Relaxed surfaces of HfZrC2 (P4/mmm)

Miller indices refer to the conventional cell with roughly a = 3.3 Å, c = 4.7 Å. A slab's termination, or an adsorbate's site, needn't be the most stable one. Unless it was free, the lattice is the bulk crystal's, which may come from another functional.

A (110) slab (8 C, 4 Hf and 4 Zr atoms), relaxed in r2SCAN:
16
Lattice="4.6762 0 0 0 4.6759 0 0 0 22.0139" pbc="T T F"
C 2.338 0 7.502
C 0 2.338 7.54
Hf 0 0 7.613
Zr 2.338 2.338 7.557
C 0 0 9.832
Hf 0 2.338 9.849
C 2.338 2.338 9.827
Zr 2.338 0 9.857
Hf 0 0 12.165
C 2.338 0 12.187
C 0 2.338 12.182
Zr 2.338 2.338 12.157
Hf 0 2.338 14.401
C 0 0 14.474
Zr 2.338 0 14.457
C 2.338 2.338 14.512

A (110) slab with H added as an adsorbate (16 C, 1 H, 8 Hf and 8 Zr atoms), relaxed in r2SCAN with the first 16 atoms held:
33
Lattice="4.6762 4.6759 0 -4.6762 4.6759 0 0 0 22.0139" pbc="T T F"
Zr -2.338 2.338 6.307
C 0 2.338 6.29
Zr 2.338 2.338 6.307
C -2.338 4.676 6.252
C 2.338 4.676 6.252
C 0 7.014 6.29
Hf 0 0 6.363
Hf 0 4.676 6.363
C 0 0 8.582
C -2.338 2.338 8.577
Hf 0 2.338 8.599
C 2.338 2.338 8.577
Zr -2.338 4.676 8.607
C 0 4.676 8.582
Zr 2.338 4.676 8.607
Hf 0 7.014 8.599
Hf 0 0 10.902
Zr -2.338 2.338 10.877
C 0.003 2.338 10.944
Zr 2.338 2.337 10.903
Hf 0 4.676 10.902
C -0.004 7.014 10.945
C -2.338 4.679 10.953
C 2.338 4.672 10.953
Hf -0.037 2.338 13.135
Hf 0.036 7.013 13.134
Zr -2.338 4.636 13.181
C -0.001 4.675 13.235
Zr 2.338 4.715 13.181
C 4.675 4.675 13.234
C -2.338 2.338 13.262
C 2.338 2.338 13.323
H -2.342 6.996 14.446

A (110) slab with N added as an adsorbate (16 C, 8 Hf, 1 N and 8 Zr atoms), relaxed in r2SCAN with the first 16 atoms held:
33
Lattice="4.6762 4.6759 0 -4.6762 4.6759 0 0 0 22.0139" pbc="T T F"
Zr -2.338 2.338 6.307
C 0 2.338 6.29
Zr 2.338 2.338 6.307
C -2.338 4.676 6.252
C 2.338 4.676 6.252
C 0 7.014 6.29
Hf 0 0 6.363
Hf 0 4.676 6.363
C 0 0 8.582
C -2.338 2.338 8.577
Hf 0 2.338 8.599
C 2.338 2.338 8.577
Zr -2.338 4.676 8.607
C 0 4.676 8.582
Zr 2.338 4.676 8.607
Hf 0 7.014 8.599
Hf 0 0.006 10.908
Zr -2.324 2.332 10.89
C -0.011 2.338 10.926
Zr 2.33 2.342 10.923
C -2.341 4.667 10.949
Hf 0.008 4.669 10.916
C 2.339 4.684 10.939
C 0.013 7.017 10.939
Hf 0.068 7.023 13.135
Hf -0.04 2.339 13.19
Zr -2.352 4.629 13.208
C -0.052 4.725 13.208
Zr 2.332 4.703 13.239
C 4.648 4.679 13.215
C -2.334 7.016 13.167
C 2.324 7.027 13.27
N 1.892 2.626 14.354

A (110) slab with N added as an adsorbate (16 C, 8 Hf, 1 N and 8 Zr atoms), relaxed in r2SCAN with the first 16 atoms held:
33
Lattice="4.6762 4.6759 0 -4.6762 4.6759 0 0 0 22.0139" pbc="T T F"
Zr -2.338 2.338 6.307
C 0 2.338 6.29
Zr 2.338 2.338 6.307
C -2.338 4.676 6.252
C 2.338 4.676 6.252
C 0 7.014 6.29
Hf 0 0 6.363
Hf 0 4.676 6.363
C 0 0 8.582
C -2.338 2.338 8.577
Hf 0 2.338 8.599
C 2.338 2.338 8.577
Zr -2.338 4.676 8.607
C 0 4.676 8.582
Zr 2.338 4.676 8.607
Hf 0 7.014 8.599
Hf 0.004 0.007 10.914
Zr -2.324 2.338 10.897
C -0.014 2.338 10.924
Zr 2.332 2.338 10.922
C -2.34 4.665 10.945
Hf 0.004 4.669 10.914
C 2.336 4.686 10.945
C 0.015 7.014 10.939
C -2.336 7.014 13.129
Hf 0.066 7.014 13.14
Hf -0.036 2.338 13.189
Zr -2.353 4.645 13.228
C -0.038 4.697 13.215
Zr 2.324 4.707 13.228
C 4.638 4.655 13.215
C 2.323 7.014 13.273
N 1.946 2.338 14.362
